Relaxed structures from a DFT study of the Σ13 (320)[001] symmetric tilt grain boundary in diamond-cubic Ge

They can include metastable forms and reference structures, such as a clean host or a free molecule. Learned potentials proposed many of the starting structures, and made any amorphous part.

One form of the boundary (Ge80), relaxed in r2SCAN:
80
Lattice="5.6767 0 0 2.8383 10.2338 0 0 0 31.5255" pbc="T T T"
Ge 5.133 7.054 0.309
Ge 6.564 9.034 0.621
Ge 2.326 0.794 0.928
Ge 3.718 2.796 1.26
Ge 2.282 4.734 1.79
Ge 3.711 6.661 2.289
Ge 7.972 8.64 2.601
Ge 0.9 0.383 2.873
Ge 5.196 2.391 3.157
Ge 6.54 4.367 3.788
Ge 5.078 6.289 4.333
Ge 6.537 8.235 4.569
Ge 2.302 -0.001 4.839
Ge 3.744 2.023 5.033
Ge 2.386 3.958 5.698
Ge 3.716 5.892 6.462
Ge 7.82 7.807 6.636
Ge 3.585 9.761 6.688
Ge 5.185 1.568 6.902
Ge 1.419 2.967 7.682
Ge 3.33 1.568 8.461
Ge 6.371 7.807 8.727
Ge 4.93 9.761 8.675
Ge 4.799 5.892 8.901
Ge 6.129 3.958 9.665
Ge 4.771 2.023 10.33
Ge 0.537 -0.001 10.524
Ge 7.654 8.235 10.794
Ge 3.437 6.289 11.03
Ge 1.975 4.367 11.575
Ge 3.319 2.391 12.206
Ge 1.938 0.383 12.49
Ge 6.219 8.64 12.762
Ge 4.804 6.661 13.074
Ge 6.233 4.734 13.573
Ge 4.797 2.796 14.103
Ge 0.513 0.794 14.435
Ge 7.627 9.034 14.742
Ge 3.382 7.054 15.054
Ge 1.961 5.117 15.563
Ge 3.382 3.18 16.072
Ge 1.951 1.2 16.384
Ge 6.189 9.44 16.691
Ge 4.797 7.437 17.022
Ge 6.233 5.5 17.553
Ge 4.804 3.573 18.052
Ge 0.543 1.594 18.364
Ge 7.615 9.85 18.636
Ge 3.319 7.843 18.919
Ge 1.975 5.867 19.551
Ge 3.437 3.945 20.096
Ge 1.978 1.999 20.332
Ge 3.375 0.001 20.602
Ge 4.771 8.211 20.796
Ge 6.129 6.276 21.46
Ge 4.799 4.341 22.225
Ge 0.695 2.426 22.398
Ge 4.93 0.472 22.45
Ge 3.33 8.665 22.665
Ge 7.096 7.267 23.444
Ge 5.185 8.665 24.223
Ge 3.585 0.472 24.438
Ge 2.144 2.426 24.49
Ge 3.716 4.341 24.664
Ge 2.386 6.276 25.428
Ge 3.744 8.211 26.093
Ge 5.14 0.001 26.287
Ge 0.861 1.999 26.557
Ge 5.078 3.945 26.793
Ge 6.54 5.867 27.337
Ge 5.196 7.843 27.969
Ge 6.577 9.85 28.253
Ge 2.296 1.594 28.525
Ge 3.711 3.573 28.837
Ge 2.282 5.5 29.336
Ge 3.718 7.437 29.866
Ge 8.002 9.44 30.197
Ge 0.888 1.2 30.505
Ge 5.133 3.18 30.817
Ge 6.554 5.117 31.326

The cleaved cell (Ge80), relaxed in r2SCAN:
80
Lattice="5.6767 0 0 2.8383 10.2338 0 0 0 44.5255" pbc="T T F"
Ge 5.449 1.9 6.805
Ge 3.464 5.207 7.396
Ge 3.093 9.808 7.583
Ge 2.372 7.452 7.87
Ge 1.752 3.308 8.104
Ge 3.582 1.627 8.652
Ge 4.992 9.867 9.122
Ge 6.203 7.754 9.462
Ge 4.672 5.792 9.665
Ge 6.249 3.875 10.203
Ge 4.817 1.975 10.731
Ge 0.584 0 11.054
Ge 7.679 8.226 11.421
Ge 3.415 6.242 11.752
Ge 1.955 4.323 12.194
Ge 3.359 2.348 12.658
Ge 1.966 0.371 13.055
Ge 6.244 8.642 13.39
Ge 4.827 6.66 13.724
Ge 6.229 4.697 14.18
Ge 4.795 2.756 14.622
Ge 0.526 0.783 15.005
Ge 7.655 9.029 15.363
Ge 3.395 7.046 15.681
Ge 1.972 5.1 16.153
Ge 3.389 3.153 16.615
Ge 1.963 1.19 16.962
Ge 6.195 9.436 17.295
Ge 4.813 7.431 17.638
Ge 6.246 5.489 18.142
Ge 4.816 3.559 18.608
Ge 0.549 1.586 18.945
Ge 7.628 9.849 19.238
Ge 3.326 7.84 19.527
Ge 1.985 5.858 20.14
Ge 3.447 3.936 20.664
Ge 1.988 1.997 20.918
Ge 3.383 0.003 21.203
Ge 4.786 8.213 21.395
Ge 6.137 6.269 22.049
Ge 4.806 4.338 22.806
Ge 4.946 0.479 23.048
Ge 0.703 2.433 22.99
Ge 3.338 8.67 23.256
Ge 7.108 7.266 24.026
Ge 5.198 8.666 24.802
Ge 3.586 0.475 25.031
Ge 2.152 2.43 25.091
Ge 3.725 4.338 25.262
Ge 2.396 6.273 26.007
Ge 3.75 8.215 26.664
Ge 5.151 0.001 26.876
Ge 0.865 1.995 27.164
Ge 5.086 3.937 27.403
Ge 6.547 5.864 27.91
Ge 5.207 7.845 28.534
Ge 6.583 9.849 28.847
Ge 2.305 1.582 29.139
Ge 3.71 3.555 29.456
Ge 2.282 5.493 29.903
Ge 3.711 7.441 30.414
Ge 8.023 9.449 30.796
Ge 0.918 1.19 31.147
Ge 5.136 3.139 31.444
Ge 6.532 5.11 31.869
Ge 5.137 7.076 32.362
Ge 6.555 9.047 32.731
Ge 2.309 0.774 33.158
Ge 3.76 2.766 33.474
Ge 2.311 4.725 33.795
Ge 3.719 6.664 34.312
Ge 7.894 8.579 34.78
Ge 0.876 0.317 35.152
Ge 5.28 2.416 35.451
Ge 6.757 4.386 35.873
Ge 4.924 6.05 36.409
Ge 5.995 8.375 36.405
Ge 3.343 2.362 36.941
Ge 2.043 0.168 37.409
Ge 2.906 4.657 37.721

The cleaved cell (Ge80), relaxed in r2SCAN:
80
Lattice="5.6767 0 0 2.8383 10.2338 0 0 0 44.5255" pbc="T T F"
Ge 2.564 0.366 6.448
Ge 4.575 6.086 6.658
Ge 5.864 8.281 7.163
Ge 5.643 4.08 7.73
Ge 4.551 1.765 7.794
Ge 0.729 0.121 8.255
Ge 7.817 8.33 8.604
Ge 3.397 6.206 8.924
Ge 1.859 4.271 9.372
Ge 3.357 2.37 9.895
Ge 1.961 0.413 10.337
Ge 6.258 8.669 10.569
Ge 4.807 6.675 10.917
Ge 6.216 4.739 11.429
Ge 4.787 2.794 11.856
Ge 0.503 0.808 12.256
Ge 7.632 9.043 12.59
Ge 3.403 7.079 12.902
Ge 1.984 5.13 13.385
Ge 3.38 3.174 13.852
Ge 1.948 1.211 14.204
Ge 6.185 9.457 14.529
Ge 4.81 7.453 14.868
Ge 6.242 5.509 15.371
Ge 4.813 3.578 15.842
Ge 0.548 1.608 16.188
Ge 7.626 9.87 16.467
Ge 3.325 7.86 16.76
Ge 1.983 5.879 17.372
Ge 3.445 3.959 17.898
Ge 1.99 2.017 18.154
Ge 3.382 0.021 18.435
Ge 4.785 8.23 18.63
Ge 6.138 6.289 19.285
Ge 4.807 4.358 20.04
Ge 0.704 2.452 20.221
Ge 4.95 0.494 20.277
Ge 3.34 8.684 20.495
Ge 7.108 7.281 21.269
Ge 5.2 8.684 22.042
Ge 3.592 0.494 22.259
Ge 2.159 2.45 22.313
Ge 3.733 4.357 22.496
Ge 2.399 6.287 23.253
Ge 3.753 8.229 23.906
Ge 5.158 0.022 24.103
Ge 0.878 2.017 24.382
Ge 5.096 3.956 24.635
Ge 6.555 5.877 25.167
Ge 5.21 7.857 25.777
Ge 6.587 9.864 26.069
Ge 2.318 1.609 26.352
Ge 3.732 3.581 26.691
Ge 2.298 5.503 27.167
Ge 3.729 7.443 27.672
Ge 8.027 9.451 28.006
Ge 0.896 1.214 28.325
Ge 5.153 3.182 28.692
Ge 6.593 5.113 29.174
Ge 5.162 7.055 29.619
Ge 6.562 9.044 29.936
Ge 2.331 0.802 30.272
Ge 3.736 2.774 30.678
Ge 2.331 4.741 31.175
Ge 3.774 6.682 31.612
Ge 7.993 8.629 31.892
Ge 0.898 0.367 32.21
Ge 5.21 2.375 32.607
Ge 6.566 4.335 33.157
Ge 5.092 6.29 33.68
Ge 6.628 8.254 33.939
Ge 2.359 0.02 34.126
Ge 3.741 2.005 34.495
Ge 2.283 3.898 35.139
Ge 2.812 7.794 35.545
Ge 3.987 5.652 35.953
Ge 3.969 9.929 36.24
Ge 4.773 1.252 36.573
Ge 1.237 2.411 36.925
Ge 2.708 0.646 38.077
